Relaxed structures from a DFT study of the gas-phase ligand exchange RhCl(CO)2 + Al(CH3)3 → Rh(CH3)(CO)2 + Al(CH3)2Cl

They can include metastable forms and fragments. Learned potentials proposed many of the starting structures.

A free molecule (3 C, 3 H, 2 O and 1 Rh atoms, singlet), relaxed in ωB97X-D3(BJ):
9
pbc="F F F"
Rh -0.07 0.612 0.289
C -0.798 -0.353 -1.355
H -0.069 -0.752 -2.078
H -1.538 -1.139 -1.133
H -1.326 0.503 -1.835
C 0.549 1.654 1.822
O 0.94 2.217 2.731
C 0.864 -0.892 0.667
O 1.448 -1.849 0.893

An intermediate (1 Al, 5 C, 1 Cl, 9 H, 2 O and 1 Rh atoms, singlet), relaxed in ωB97X-D3(BJ):
19
pbc="F F F"
Rh -0.82 -0.089 1.598
C -1.159 1.137 3.018
O -1.357 1.895 3.84
C 0.319 -1.13 2.625
O 1.056 -1.763 3.221
Cl -1.921 1.332 0.013
Al -0.031 0.398 -0.871
C -0.301 0.121 -2.783
H -0.116 1.056 -3.34
H -1.321 -0.215 -3.035
H 0.404 -0.631 -3.183
C -0.548 -1.555 -0.003
H -1.087 -2.284 0.624
H -1.149 -1.544 -0.929
H 0.431 -2.012 -0.226
C 1.635 1.204 -0.237
H 2.069 1.879 -0.994
H 2.387 0.421 -0.032
H 1.508 1.779 0.694

The reactants' complex (1 Al, 5 C, 1 Cl, 9 H, 2 O and 1 Rh atoms, singlet), relaxed in ωB97X-D3(BJ):
19
pbc="F F F"
Rh -1.427 -0.131 -0.959
C -1.687 1.664 -0.509
O -1.855 2.753 -0.223
C -1.372 0.18 -2.867
O -1.259 0.332 -3.983
Cl -1.132 -2.371 -1.433
Al 0.633 -0.089 0.283
C -1.293 -0.661 1.133
H -0.537 -1.375 1.537
H -1.454 0.128 1.88
H -2.185 -1.302 1.084
C 1.953 -1.454 -0.119
H 2.882 -1.314 0.459
H 2.217 -1.422 -1.19
H 1.562 -2.466 0.069
C 1.143 1.615 1.093
H 0.332 2.118 1.643
H 1.988 1.477 1.789
H 1.491 2.319 0.315
